Relaxed structures from a DFT study of an O vacancy near the interface of amorphous SiO2 on amorphous InGaZnO4

They can include metastable forms and reference structures, such as a clean host or a free molecule. Learned potentials proposed many of the starting structures, and made any amorphous part.

A periodic cell (Ga20In20O149Si35Zn20, charge +1, net moment 1 μB), relaxed in r2SCAN:
244
Lattice="11 0 0 0 11 0 0 0 26.3236" pbc="T T T"
O 6.904 4.559 0.034
O 7.685 9.983 0.142
Si 9.382 10.103 0.091
O 4.789 10.294 0.081
O 6.762 1.901 0.446
O 9.817 0.565 0.487
O 1.574 7.483 0.518
Zn 8.876 2.153 0.639
O 4.67 3.762 0.632
Zn 0.478 5.794 0.603
Ga 6.335 0.154 0.732
O 2.184 2.516 0.75
O 2.128 10.435 0.819
In 5.429 5.822 0.954
O 9.572 6.034 1.013
O 6.656 7.505 1.181
O 10.041 9.035 1.151
In 8.661 7.594 1.901
Ga 0.944 8.734 1.893
Zn 3.023 3.895 1.992
In 1.91 1.013 2.202
O 9.072 3.249 2.208
O 1.089 4.748 2.214
O 6.092 10.783 2.493
O 4.324 5.428 2.697
Zn 4.644 9.385 2.681
O 2.732 8.467 2.827
Ga 10.716 3.63 2.882
O 10.979 7.498 3.088
O 0.75 10.259 3.143
O 6.03 2.855 3.178
O 3.536 10.938 3.323
O 0.485 2.039 3.355
O 3.172 2.548 3.449
Zn 7.883 2.492 3.485
O 8.184 8.553 3.686
Ga 5.575 4.522 3.791
Zn 3.681 7.008 3.751
O 7.038 5.638 3.923
Zn 0.818 5.931 3.905
Zn 7.426 10.294 3.871
In 5.056 1.215 4
Ga 2.271 9.848 4.142
O 8.574 0.833 4.244
O 5.155 8.235 4.25
O 10.382 4.546 4.519
In 10.659 0.62 4.661
In 9.983 8.2 4.793
O 2.434 6.149 4.943
Zn 6.848 7.41 4.868
Ga 2.573 2.22 5.164
O 6.183 10.902 5.286
O 1.769 0.57 5.393
In 8.417 4.943 5.383
O 4.785 4.594 5.451
O 7.304 3.157 5.6
O 2.658 9.019 5.703
O 10.562 9.864 5.793
O 4.279 1.901 5.917
O 8.62 6.964 5.871
Zn 5.044 9.32 5.949
O 0.21 7.017 6.098
O 10.118 1.872 6.314
O 1.885 3.56 6.291
Zn 10.88 3.665 6.324
Ga 3.178 4.991 6.284
In 7.929 1.231 6.36
Ga 1.917 7.527 6.5
Ga 5.642 3.498 6.726
O 6.212 7.93 6.923
In 1.99 10.491 7.238
O 9.456 4.772 7.308
O 3.055 6.407 7.442
Ga 9.988 6.646 7.478
O 8.14 10.515 7.526
Ga 4.528 0.955 7.641
O 6.149 1.825 7.625
O 4.261 10.135 7.557
O 6.575 4.905 7.678
Zn 10.02 9.85 7.667
O 4.015 3.917 7.888
Ga 7.507 8.814 7.879
O 2.768 1.248 8.2
O 1.584 8.626 8.177
Zn 10.38 1.674 8.326
Zn 5.592 6.591 8.306
O 9.209 8.133 8.297
Ga 2.406 3.028 8.395
O 0.329 0.007 8.469
O 8.505 2.211 8.472
Ga 7.945 4.011 8.596
O 0.574 3.258 8.752
O 0.344 6.177 8.758
Ga 6.854 1.425 9.413
In 2.261 6.966 9.386
O 4.344 7.606 9.497
Ga 10.724 4.689 9.599
O 6.814 9.028 9.594
O 5.06 0.677 9.693
In 4.745 9.588 9.692
Zn 4.862 4.12 9.814
O 6.627 3.256 9.941
O 8.899 4.896 9.928
Zn 0.935 9.637 9.96
O 3.169 3.005 10.193
O 6.199 6.008 10.454
O 3.408 5.558 10.556
O 2.85 10.086 10.728
O 10.281 10.262 10.806
O 7.694 0.669 10.891
In 3.16 1.094 10.902
In 8.343 9.549 10.872
O 1.368 7.997 11.107
Ga 7.87 5.824 11.213
Zn 2.244 4.218 11.331
O 0.448 4.977 11.281
Ga 4.713 6.702 11.312
O 9.762 2.516 11.446
O 8.907 7.286 11.649
Ga 10.523 0.852 11.723
In 7.724 2.68 11.796
O 1.245 1.503 11.855
O 4.691 8.44 12.087
In 0.08 6.889 12.312
O 5.716 2.501 12.412
Zn 10.581 3.821 12.623
O 7.592 4.645 12.611
In 2.651 8.891 12.726
O 7.521 9.457 12.799
O 3.577 1.095 13.051
O 4.463 5.611 13.065
O 2.29 4.03 13.242
O 9.916 0.054 13.35
O 2.112 6.772 13.4
Zn 8.461 7.882 13.54
Ga 5.712 9.189 13.523
Zn 7.884 0.219 13.555
Si 5.075 1.534 13.574
O 10.225 5.474 13.648
O 5.899 0.133 13.704
O 10.37 8.389 13.656
Si 2.974 5.445 13.768
O 1.351 10.169 13.775
In 1.852 1.958 13.852
In 5.923 4.223 13.896
O 8.228 2.075 13.993
Si 10.794 9.884 14.105
O 10.905 2.658 14.2
O 6.566 7.711 14.338
O 4.057 9.254 14.549
O 4.986 2.551 14.811
Si 9.457 2.519 14.969
Si 9.689 5.448 15.173
O 3.138 5.104 15.352
O 8.567 6.63 15.356
O 9.061 3.999 15.508
O 6.27 5.294 15.554
Si 6.911 6.73 15.596
O 10.318 10.022 15.665
O 2.452 2.449 16.061
Si 4.06 9.766 16.097
O 9.73 1.543 16.222
O 10.916 5.721 16.172
O 5.4 10.622 16.368
O 2.8 10.793 16.375
Si 2.98 4.024 16.526
O 7.908 10.771 16.59
Si 9.511 0.001 16.66
O 6.582 7.49 16.982
Si 2.592 1.177 17.189
O 4.125 8.536 17.155
Si 6.532 0.258 17.31
O 4.387 3.854 17.277
O 6.353 1.875 17.378
O 1.834 4.537 17.541
Si 0.484 5.437 17.641
Si 5.245 7.593 17.924
Si 5.068 2.606 18.049
O 1.256 1.175 18.059
O 3.865 1.494 18.123
O 10.049 10.772 18.157
O 0.805 6.896 18.255
O 10.418 4.637 18.565
O 6.445 10.748 18.841
Si 10.991 0.783 18.999
O 10.09 2.089 19.306
O 5.834 8.248 19.307
O 5.488 3.125 19.516
O 2.732 8.106 19.646
Si 1.291 7.364 19.71
Si 10.292 3.608 19.809
Si 5.894 9.733 19.966
O 0.506 0.061 20.334
O 3.144 3.932 20.418
O 0.253 8.412 20.386
O 4.361 10.032 20.423
O 1.458 6.048 20.62
O 0.648 3.573 20.673
Si 4.725 3.87 20.725
O 9.073 4.089 20.77
O 5.206 5.411 20.881
Si 3.388 8.852 20.94
Si 1.826 4.56 21.102
Si 0.653 9.739 21.25
O 6.769 9.844 21.306
O 4.126 7.717 21.835
O 2.183 9.55 21.757
O 4.975 3.054 22.092
Si 5.052 6.429 22.131
Si 8.835 3.96 22.364
O 6.545 6.928 22.439
O 7.544 3.047 22.641
O 10.754 9.901 22.555
O 2.002 4.664 22.696
Si 6.747 10.392 22.847
O 6.05 0.85 22.941
O 8.929 8.067 22.889
O 10.189 3.405 23.043
Si 6.103 2.447 23.073
O 8.6 5.418 23.105
O 8.315 10.638 23.202
Si 7.9 6.896 23.275
O 4.424 5.577 23.385
Si 9.459 9.525 23.406
Si 2.964 5.058 23.921
O 6.066 9.354 23.855
O 5.758 2.894 24.589
Si 10.608 3.424 24.616
O 2.377 6.358 24.708
O 0.78 2.337 24.839
O 3.003 3.711 24.835
O 7.609 6.944 24.879
O 9.836 9.505 24.971
O 2.866 9.09 25.085
O 3.04 0.93 25.153
O 10.945 4.915 25.202
O 9.17 3.159 25.363
Si 2.286 2.372 25.457
In 8.734 5.256 25.66
Si 2.773 7.575 25.708
In 6.195 8.461 25.661
Si 3.187 10.475 25.912
Si 5.97 3.219 26.155
O 4.324 7.273 26.194

A periodic cell (Ga20In20O149Si35Zn20, charge +2), relaxed in r2SCAN:
244
Lattice="11 0 0 0 11 0 0 0 26.3236" pbc="T T T"
O 6.928 4.555 0.047
Si 9.397 10.099 0.111
O 4.783 10.279 0.139
O 7.7 9.982 0.153
O 6.774 1.898 0.419
O 9.834 0.563 0.493
O 1.587 7.478 0.513
Zn 8.89 2.152 0.624
O 4.683 3.764 0.622
Zn 0.501 5.791 0.606
Ga 6.348 0.158 0.733
O 2.197 2.526 0.743
O 2.108 10.435 0.81
In 5.45 5.812 0.966
O 9.596 6.027 1.021
O 6.685 7.487 1.208
O 10.051 9.035 1.175
In 8.692 7.579 1.93
Ga 0.944 8.739 1.886
Zn 3.031 3.902 1.987
In 1.898 1.021 2.187
O 9.087 3.24 2.199
O 1.1 4.753 2.226
O 6.105 10.813 2.496
Zn 4.637 9.411 2.633
O 4.326 5.431 2.698
O 2.717 8.476 2.816
Ga 10.722 3.637 2.882
O 10.972 7.501 3.094
O 0.744 10.272 3.143
O 6.047 2.872 3.174
O 3.532 10.953 3.296
O 0.508 2.058 3.377
O 3.19 2.561 3.443
Zn 7.893 2.486 3.473
Zn 3.682 7.022 3.726
O 8.195 8.563 3.702
Ga 5.581 4.532 3.792
O 7.043 5.653 3.924
Zn 0.817 5.937 3.908
Zn 7.423 10.302 3.87
In 5.048 1.237 3.979
Ga 2.275 9.861 4.124
O 8.579 0.836 4.25
O 5.152 8.261 4.199
O 10.374 4.554 4.519
In 10.662 0.623 4.659
Zn 6.844 7.431 4.836
In 9.998 8.21 4.805
O 2.44 6.168 4.945
Ga 2.56 2.237 5.145
O 6.171 10.932 5.275
O 1.778 0.582 5.388
In 8.413 4.952 5.382
O 4.789 4.61 5.45
O 7.301 3.166 5.614
O 2.68 9.037 5.684
O 10.602 9.867 5.804
O 4.271 1.926 5.913
O 8.636 6.971 5.886
Zn 5.03 9.354 5.895
O 0.237 7.019 6.103
O 10.117 1.867 6.319
O 1.87 3.574 6.275
Zn 10.866 3.662 6.312
Ga 3.171 4.982 6.266
In 7.918 1.23 6.361
Ga 1.956 7.536 6.471
Ga 5.634 3.492 6.716
O 6.184 7.94 6.852
In 1.972 10.498 7.219
O 9.442 4.77 7.319
O 3.183 6.449 7.407
Ga 9.992 6.649 7.464
O 4.256 10.143 7.536
O 8.115 10.483 7.495
Ga 4.515 0.961 7.61
O 6.134 1.825 7.634
O 6.515 4.904 7.702
Zn 9.992 9.856 7.655
O 3.985 3.936 7.887
Ga 7.492 8.767 7.852
Zn 5.322 6.594 8.052
O 2.766 1.245 8.217
O 1.605 8.617 8.15
Zn 10.374 1.677 8.325
O 9.205 8.127 8.305
Ga 2.409 3.028 8.418
O 8.492 2.208 8.47
O 0.316 10.996 8.468
Ga 7.92 4.018 8.589
O 0.361 6.152 8.729
O 0.577 3.245 8.773
Ga 6.844 1.421 9.416
In 2.241 6.976 9.369
O 4.341 7.601 9.496
Ga 10.704 4.684 9.586
O 6.801 9.01 9.565
In 4.74 9.584 9.636
O 5.063 0.659 9.708
Zn 4.899 4.183 9.8
O 8.879 4.884 9.937
Zn 0.915 9.646 9.926
O 6.631 3.239 9.957
O 3.205 3.015 10.21
O 6.137 5.905 10.546
O 3.346 5.594 10.557
O 2.835 10.077 10.702
In 8.334 9.544 10.816
O 10.273 10.242 10.819
O 7.7 0.661 10.895
In 3.189 1.086 10.88
O 1.309 8.002 11.081
Ga 7.835 5.798 11.223
Zn 2.221 4.221 11.302
O 0.421 4.973 11.273
Ga 4.682 6.71 11.299
O 9.786 2.496 11.461
O 8.868 7.272 11.645
Ga 10.531 0.828 11.73
In 7.749 2.684 11.781
O 1.266 1.453 11.856
O 4.65 8.442 12.104
In 0.043 6.875 12.298
O 5.768 2.406 12.455
Zn 10.599 3.805 12.635
O 7.598 4.623 12.643
In 2.594 8.893 12.638
O 7.467 9.488 12.747
O 3.599 1.026 13.053
O 4.426 5.602 13.065
O 2.255 4.025 13.222
O 9.922 0.034 13.366
O 2.08 6.775 13.377
Zn 7.878 0.235 13.489
Zn 8.428 7.909 13.498
Ga 5.702 9.201 13.491
Si 5.072 1.499 13.623
O 10.231 5.453 13.654
O 10.328 8.369 13.664
In 1.877 1.96 13.82
Si 2.933 5.445 13.75
O 1.348 10.099 13.831
In 5.884 4.21 13.852
O 5.901 0.117 13.953
O 8.237 2.062 13.989
Si 10.777 9.853 14.124
O 10.92 2.622 14.218
O 6.559 7.734 14.331
O 4.06 9.278 14.553
O 4.885 2.582 14.794
Si 9.462 2.496 14.969
Si 9.687 5.432 15.172
O 3.075 5.109 15.339
O 8.543 6.597 15.342
O 9.081 3.976 15.523
O 6.222 5.288 15.525
Si 6.901 6.698 15.541
O 10.287 9.991 15.69
O 2.419 2.446 16.077
Si 3.92 9.644 16.088
O 9.677 1.512 16.233
O 10.893 5.755 16.181
O 2.883 10.824 16.41
Si 2.936 4.036 16.513
O 7.881 10.72 16.69
Si 9.501 10.977 16.688
O 6.578 7.48 16.941
O 5.468 10.052 16.882
O 3.959 8.293 17.035
Si 2.556 1.209 17.215
O 6.173 1.771 17.232
O 4.349 3.863 17.26
Si 6.575 0.237 17.467
O 1.807 4.542 17.546
Si 0.468 5.464 17.646
Si 5.482 8.393 17.612
O 1.207 1.116 18.035
Si 5.006 2.611 18.029
O 3.796 1.52 18.186
O 10.01 10.762 18.197
O 0.82 6.92 18.257
O 10.399 4.663 18.564
Si 10.966 0.77 19.029
O 6.535 10.992 19.058
O 5.848 8.526 19.154
O 10.103 2.102 19.322
O 5.533 3.128 19.456
O 2.744 8.206 19.622
Si 1.336 7.391 19.703
Si 10.307 3.631 19.81
Si 5.914 9.891 20.082
O 0.512 0.047 20.347
O 3.197 3.908 20.405
O 0.277 8.396 20.416
O 4.368 10.11 20.493
O 0.687 3.614 20.631
O 1.592 6.071 20.582
Si 4.782 3.869 20.695
O 9.097 4.103 20.78
O 5.246 5.417 20.844
Si 3.398 8.889 20.953
Si 1.885 4.569 21.077
Si 0.66 9.729 21.278
O 6.789 9.811 21.399
O 4.182 7.732 21.769
O 2.192 9.55 21.792
O 5.055 3.046 22.047
Si 5.081 6.429 22.104
Si 8.872 3.961 22.375
O 6.568 6.931 22.432
O 7.602 3.018 22.648
O 10.752 9.906 22.571
O 2.026 4.668 22.673
O 8.939 8.066 22.908
Si 6.763 10.394 22.94
O 6.069 0.853 22.971
O 10.237 3.419 23.037
Si 6.148 2.453 23.076
O 8.613 5.412 23.116
O 4.436 5.58 23.343
Si 7.914 6.889 23.288
O 8.33 10.633 23.28
Si 9.477 9.512 23.446
Si 2.983 5.057 23.906
O 6.051 9.362 23.919
O 5.779 2.933 24.572
Si 10.64 3.424 24.616
O 2.409 6.357 24.699
O 0.807 2.33 24.833
O 3.027 3.706 24.812
O 7.615 6.933 24.888
O 9.869 9.479 25.003
O 2.889 9.084 25.091
O 3.071 0.927 25.163
O 10.975 4.912 25.209
O 9.194 3.158 25.349
Si 2.311 2.37 25.451
In 8.757 5.25 25.671
Si 2.792 7.569 25.712
In 6.215 8.441 25.706
Si 3.193 10.469 25.924
Si 5.986 3.226 26.148
O 4.341 7.264 26.21

A periodic cell (Ga20In20O149Si35Zn20), relaxed in r2SCAN:
244
Lattice="11 0 0 0 11 0 0 0 26.3236" pbc="T T T"
O 6.894 4.571 0.01
O 7.682 9.994 0.127
Si 9.378 10.1 0.088
O 4.795 10.311 0.058
O 6.768 1.911 0.433
O 9.819 0.567 0.456
O 1.567 7.493 0.506
Zn 8.88 2.153 0.649
O 4.668 3.763 0.626
Zn 0.485 5.795 0.607
Ga 6.336 0.167 0.725
O 2.18 2.529 0.743
O 2.137 10.459 0.807
In 5.426 5.83 0.959
O 9.581 6.034 1.015
O 6.67 7.502 1.172
O 10.031 9.037 1.154
In 8.671 7.583 1.93
Ga 0.931 8.727 1.905
Zn 3.016 3.905 2
In 1.91 1.022 2.2
O 9.065 3.255 2.208
O 1.088 4.756 2.218
O 6.096 10.793 2.481
O 4.314 5.431 2.694
Zn 4.646 9.392 2.671
O 2.71 8.468 2.821
Ga 10.711 3.636 2.883
O 10.959 7.495 3.092
O 0.745 10.264 3.136
O 6.032 2.868 3.163
O 0.475 2.04 3.342
O 3.538 10.941 3.307
O 3.168 2.551 3.447
Zn 7.884 2.502 3.506
Zn 3.673 7.016 3.741
O 8.186 8.561 3.702
Ga 5.579 4.533 3.784
O 7.042 5.653 3.917
Zn 0.805 5.934 3.927
Zn 7.423 10.302 3.868
In 5.053 1.23 3.991
Ga 2.271 9.859 4.135
O 8.58 0.832 4.244
O 5.149 8.241 4.218
O 10.377 4.55 4.519
In 10.662 0.62 4.662
In 9.988 8.21 4.814
O 2.436 6.156 4.949
Zn 6.845 7.423 4.859
Ga 2.575 2.228 5.169
O 6.171 10.913 5.271
O 1.778 0.575 5.384
O 4.789 4.596 5.444
In 8.41 4.949 5.391
O 7.309 3.15 5.588
O 2.682 9.028 5.69
O 10.606 9.864 5.808
O 4.281 1.913 5.921
O 8.633 6.968 5.888
Zn 5.033 9.346 5.921
O 0.237 7.014 6.103
O 10.127 1.865 6.317
O 1.877 3.573 6.279
Zn 10.875 3.663 6.324
Ga 3.179 4.981 6.276
In 7.933 1.222 6.367
Ga 1.952 7.534 6.495
Ga 5.639 3.484 6.719
O 6.195 7.937 6.866
In 1.988 10.494 7.233
O 9.456 4.767 7.315
O 3.184 6.445 7.414
Ga 10.003 6.64 7.478
O 8.13 10.477 7.498
O 6.152 1.818 7.624
O 4.257 10.135 7.557
Ga 4.529 0.952 7.652
O 6.547 4.901 7.671
Zn 10.009 9.846 7.672
O 4.004 3.935 7.889
Ga 7.499 8.766 7.872
Zn 5.347 6.583 8.075
O 2.769 1.255 8.208
O 1.608 8.61 8.161
Zn 10.391 1.671 8.331
O 9.215 8.118 8.309
Ga 2.421 3.035 8.431
O 8.508 2.203 8.464
O 0.332 10.993 8.474
Ga 7.933 4.015 8.596
O 0.379 6.148 8.737
O 0.583 3.246 8.772
Ga 6.866 1.413 9.413
In 2.261 6.975 9.394
O 4.359 7.59 9.5
Ga 10.72 4.683 9.601
O 6.816 9.013 9.584
O 5.071 0.669 9.693
In 4.753 9.577 9.689
Zn 4.906 4.172 9.839
O 6.647 3.238 9.943
O 8.894 4.899 9.929
Zn 0.946 9.65 9.966
O 3.21 3.017 10.214
O 3.366 5.583 10.581
O 6.158 5.897 10.556
O 2.856 10.085 10.727
O 10.282 10.253 10.809
O 7.7 0.656 10.901
In 3.183 1.095 10.906
In 8.347 9.526 10.858
O 1.355 8.006 11.11
Ga 7.858 5.798 11.238
Zn 2.238 4.21 11.339
O 0.438 4.973 11.286
Ga 4.703 6.7 11.322
O 9.763 2.51 11.45
Ga 10.525 0.847 11.713
O 8.899 7.266 11.658
O 1.251 1.493 11.845
In 7.724 2.67 11.8
O 4.686 8.438 12.093
In 0.076 6.884 12.315
O 5.715 2.497 12.42
Zn 10.571 3.82 12.63
O 7.63 4.617 12.653
In 2.646 8.89 12.725
O 7.516 9.447 12.789
O 3.579 1.089 13.062
O 4.446 5.601 13.091
O 9.92 0.055 13.35
O 2.273 4.02 13.255
O 2.096 6.766 13.411
Zn 7.885 0.213 13.519
Zn 8.458 7.878 13.538
Ga 5.711 9.185 13.522
Si 5.077 1.53 13.583
O 5.901 0.129 13.709
O 10.23 5.471 13.661
O 10.367 8.389 13.661
In 1.839 1.936 13.847
Si 2.955 5.436 13.78
O 1.351 10.173 13.789
In 5.921 4.226 13.898
O 8.223 2.056 14.009
Si 10.793 9.884 14.107
O 10.898 2.652 14.207
O 6.571 7.707 14.341
O 4.06 9.245 14.56
O 4.991 2.548 14.821
Si 9.451 2.509 14.975
Si 9.684 5.438 15.178
O 3.11 5.104 15.369
O 8.566 6.621 15.369
O 9.057 3.989 15.52
O 6.261 5.295 15.565
Si 6.91 6.728 15.603
O 10.316 10.019 15.669
O 2.448 2.45 16.08
Si 4.062 9.761 16.104
O 9.73 1.54 16.235
O 10.912 5.709 16.179
O 5.399 10.627 16.372
O 2.802 10.791 16.38
Si 2.972 4.023 16.54
O 7.91 10.763 16.607
Si 9.511 10.996 16.665
O 6.589 7.505 16.983
Si 2.597 1.175 17.194
O 4.127 8.541 17.174
Si 6.532 0.255 17.314
O 4.383 3.851 17.284
O 6.358 1.874 17.384
O 1.832 4.536 17.567
Si 0.48 5.433 17.648
Si 5.239 7.561 17.929
Si 5.069 2.603 18.049
O 1.265 1.168 18.073
O 3.87 1.488 18.131
O 10.056 10.763 18.162
O 0.788 6.899 18.257
O 10.413 4.635 18.573
O 6.44 10.748 18.846
Si 10.995 0.776 19.002
O 10.095 2.082 19.311
O 5.843 8.238 19.31
O 5.491 3.12 19.517
O 2.718 8.114 19.643
Si 1.282 7.365 19.708
Si 10.292 3.601 19.812
Si 5.895 9.724 19.964
O 0.507 0.056 20.34
O 3.145 3.934 20.416
O 0.246 8.409 20.396
O 4.363 10.025 20.426
O 1.455 6.047 20.613
O 0.648 3.572 20.678
Si 4.726 3.866 20.722
O 9.068 4.076 20.769
O 5.214 5.403 20.885
Si 3.386 8.848 20.936
Si 1.827 4.562 21.099
Si 0.654 9.735 21.257
O 6.773 9.843 21.303
O 4.119 7.707 21.826
O 2.184 9.546 21.761
O 4.969 3.046 22.089
Si 5.055 6.428 22.128
Si 8.83 3.958 22.363
O 6.545 6.934 22.433
O 7.538 3.046 22.641
O 10.758 9.902 22.563
O 2.005 4.676 22.691
Si 6.749 10.388 22.844
O 6.051 0.846 22.935
O 8.931 8.067 22.873
O 10.183 3.405 23.043
Si 6.097 2.443 23.073
O 8.597 5.42 23.086
O 8.318 10.636 23.199
Si 7.902 6.897 23.267
O 4.428 5.579 23.383
Si 9.458 9.52 23.407
O 6.07 9.347 23.848
Si 2.963 5.072 23.92
O 5.746 2.889 24.584
Si 10.608 3.433 24.616
O 2.38 6.38 24.693
O 0.784 2.348 24.829
O 3.001 3.727 24.832
O 7.619 6.949 24.869
O 9.83 9.487 24.97
O 3.044 0.947 25.137
O 2.866 9.105 25.078
O 10.95 4.926 25.193
O 9.175 3.167 25.369
Si 2.287 2.384 25.454
In 8.734 5.264 25.67
Si 2.771 7.591 25.704
In 6.201 8.467 25.665
Si 3.192 10.493 25.902
Si 5.967 3.226 26.15
O 4.321 7.285 26.191

A periodic cell (Ga20In20O149Si35Zn20, charge +1, net moment 1 μB), relaxed in r2SCAN:
244
Lattice="11 0 0 0 11 0 0 0 26.3236" pbc="T T T"
O 6.921 4.6 0.11
O 7.689 10.017 0.137
Si 9.387 10.128 0.1
O 4.79 10.325 0.069
O 6.753 1.936 0.425
O 9.822 0.594 0.479
O 1.567 7.513 0.515
Zn 8.875 2.18 0.629
O 4.662 3.812 0.639
Zn 0.479 5.818 0.609
Ga 6.336 0.189 0.718
O 2.185 2.544 0.744
O 2.134 10.466 0.812
In 5.423 5.871 0.971
O 9.572 6.068 1.014
O 6.645 7.558 1.196
O 10.033 9.069 1.178
In 8.656 7.618 1.907
Ga 0.939 8.747 1.9
Zn 3.025 3.92 1.99
In 1.92 1.036 2.194
O 9.084 3.255 2.21
O 1.093 4.769 2.219
O 6.1 10.81 2.478
O 4.325 5.454 2.71
Zn 4.655 9.402 2.659
O 2.736 8.483 2.817
Ga 10.727 3.64 2.882
O 10.986 7.512 3.095
O 0.757 10.275 3.142
O 6.044 2.872 3.164
O 3.547 10.955 3.309
O 0.506 2.056 3.365
O 3.187 2.565 3.443
Zn 7.896 2.505 3.495
O 8.191 8.565 3.7
Ga 5.583 4.535 3.782
Zn 3.681 7.033 3.753
Zn 7.434 10.309 3.849
O 7.045 5.653 3.924
Zn 0.816 5.943 3.92
In 5.064 1.235 3.988
Ga 2.285 9.866 4.131
O 8.59 0.836 4.237
O 5.163 8.257 4.226
O 10.386 4.553 4.518
In 10.671 0.621 4.654
In 9.997 8.213 4.801
Zn 6.856 7.425 4.858
O 2.445 6.155 4.951
Ga 2.577 2.224 5.154
O 6.194 10.921 5.266
O 1.783 0.572 5.389
O 4.798 4.589 5.443
In 8.419 4.944 5.384
O 7.32 3.148 5.586
O 2.667 9.026 5.686
O 10.562 9.876 5.809
O 4.281 1.905 5.916
O 8.643 6.963 5.872
Zn 5.061 9.35 5.918
O 0.242 7.021 6.09
O 10.136 1.86 6.312
O 1.887 3.567 6.272
Zn 10.883 3.657 6.314
Ga 3.188 4.975 6.27
In 7.941 1.213 6.356
Ga 1.958 7.525 6.489
Ga 5.646 3.474 6.712
O 6.207 7.931 6.878
In 1.99 10.484 7.229
O 9.465 4.762 7.302
O 3.195 6.439 7.41
Ga 10.004 6.639 7.456
O 4.263 10.123 7.539
O 8.103 10.487 7.538
Ga 4.536 0.941 7.642
O 6.158 1.809 7.608
O 6.548 4.888 7.674
Zn 9.992 9.856 7.681
O 4.011 3.924 7.883
Ga 7.502 8.76 7.896
Zn 5.35 6.57 8.075
O 2.774 1.239 8.208
O 1.616 8.603 8.157
Zn 10.401 1.665 8.326
O 9.221 8.112 8.295
O 8.518 2.187 8.447
Ga 2.43 3.024 8.415
O 0.335 10.983 8.475
Ga 7.929 3.99 8.592
O 0.386 6.146 8.709
O 0.594 3.242 8.751
Ga 6.885 1.371 9.385
In 2.26 6.969 9.386
O 4.363 7.578 9.502
Ga 10.72 4.682 9.564
O 6.819 8.966 9.611
O 5.077 0.645 9.664
In 4.762 9.561 9.673
Zn 4.922 4.138 9.833
O 6.661 3.195 9.93
O 8.897 4.895 9.9
Zn 0.932 9.621 9.957
O 3.217 2.996 10.202
O 3.351 5.567 10.551
O 6.139 5.85 10.555
O 2.864 10.05 10.708
O 10.263 10.203 10.797
O 7.691 0.59 10.874
In 3.163 1.065 10.866
In 8.331 9.467 10.922
O 1.345 7.99 11.102
Ga 7.85 5.748 11.225
Zn 2.229 4.194 11.308
O 0.43 4.954 11.252
Ga 4.686 6.672 11.314
O 9.76 2.452 11.409
Ga 10.52 0.793 11.711
O 8.864 7.226 11.684
O 1.245 1.445 11.822
In 7.729 2.58 11.793
O 4.671 8.386 12.13
In 0.07 6.858 12.305
O 5.7 2.417 12.369
Zn 10.561 3.779 12.574
O 7.633 4.54 12.609
In 2.634 8.884 12.728
O 7.503 9.349 12.863
O 3.558 1.01 13.017
O 4.428 5.572 13.056
O 2.27 3.995 13.218
O 9.892 10.992 13.334
O 2.091 6.749 13.381
Si 5.051 1.46 13.542
Zn 7.876 0.139 13.606
O 10.254 5.419 13.632
Zn 8.445 7.801 13.609
Ga 5.687 9.123 13.57
O 5.899 0.075 13.664
O 10.362 8.337 13.668
In 1.859 1.923 13.823
In 5.875 4.14 13.787
Si 2.939 5.416 13.754
O 1.325 10.138 13.8
O 8.231 2.006 14.001
O 10.904 2.603 14.136
Si 10.768 9.836 14.116
O 6.486 7.724 14.562
O 4.024 9.3 14.563
O 4.921 2.498 14.753
Si 9.478 2.469 14.943
Si 9.703 5.393 15.146
O 3.072 5.09 15.338
O 8.536 6.541 15.287
O 9.103 3.943 15.502
O 6.287 5.123 15.457
Si 6.885 6.556 15.626
O 10.247 9.97 15.667
O 2.428 2.436 16.067
Si 4.084 9.838 16.098
O 9.809 1.517 16.199
O 10.892 5.741 16.164
O 5.339 10.845 16.311
Si 2.935 4.021 16.521
O 2.77 10.762 16.456
O 7.888 10.866 16.593
Si 9.505 0.002 16.663
O 4.398 8.598 17.124
Si 2.583 1.186 17.218
O 6.621 6.984 17.169
Si 6.506 0.37 17.297
O 6.356 1.992 17.348
O 4.347 3.902 17.27
O 1.791 4.532 17.541
Si 0.456 5.453 17.635
Si 5.941 8.346 17.69
Si 5.055 2.67 18.039
O 1.254 1.193 18.1
O 3.864 1.539 18.125
O 0.789 6.912 18.242
O 10.042 10.78 18.162
O 10.382 4.664 18.556
O 6.388 10.943 18.867
Si 10.971 0.801 19.012
O 10.071 2.112 19.309
O 6.045 8.395 19.322
O 5.48 3.166 19.51
O 2.725 8.154 19.597
Si 1.296 7.392 19.687
Si 10.275 3.636 19.802
Si 5.938 9.88 20.006
O 0.463 0.08 20.356
O 3.142 3.943 20.439
O 0.252 8.427 20.38
O 4.38 10.055 20.414
O 1.49 6.081 20.599
O 0.638 3.615 20.656
Si 4.726 3.892 20.73
O 9.066 4.125 20.77
O 5.209 5.431 20.877
Si 3.392 8.876 20.896
Si 1.822 4.59 21.096
Si 0.651 9.75 21.251
O 6.8 10.033 21.34
O 2.193 9.576 21.725
O 4.126 7.74 21.79
O 4.988 3.068 22.092
Si 5.045 6.457 22.114
Si 8.839 4.006 22.364
O 6.533 6.963 22.439
O 7.553 3.089 22.645
O 10.774 9.894 22.576
O 1.977 4.704 22.694
O 8.906 8.111 22.901
Si 6.78 10.476 22.912
O 10.194 3.451 23.041
O 6.07 0.917 23.087
Si 6.113 2.518 23.108
O 8.599 5.462 23.106
Si 7.885 6.932 23.28
O 8.353 10.692 23.264
O 4.405 5.614 23.368
Si 9.475 9.548 23.433
Si 2.95 5.091 23.913
O 6.095 9.382 23.855
O 5.769 3.039 24.598
Si 10.605 3.459 24.615
O 2.372 6.389 24.71
O 0.773 2.367 24.84
O 2.996 3.742 24.825
O 7.59 6.965 24.885
O 9.858 9.501 24.996
O 3.038 0.962 25.143
O 2.864 9.12 25.079
O 10.944 4.946 25.211
O 9.162 3.195 25.356
Si 2.281 2.402 25.45
In 8.729 5.289 25.663
Si 2.767 7.607 25.706
In 6.191 8.495 25.665
Si 3.187 10.507 25.902
Si 5.973 3.279 26.178
O 4.319 7.31 26.197
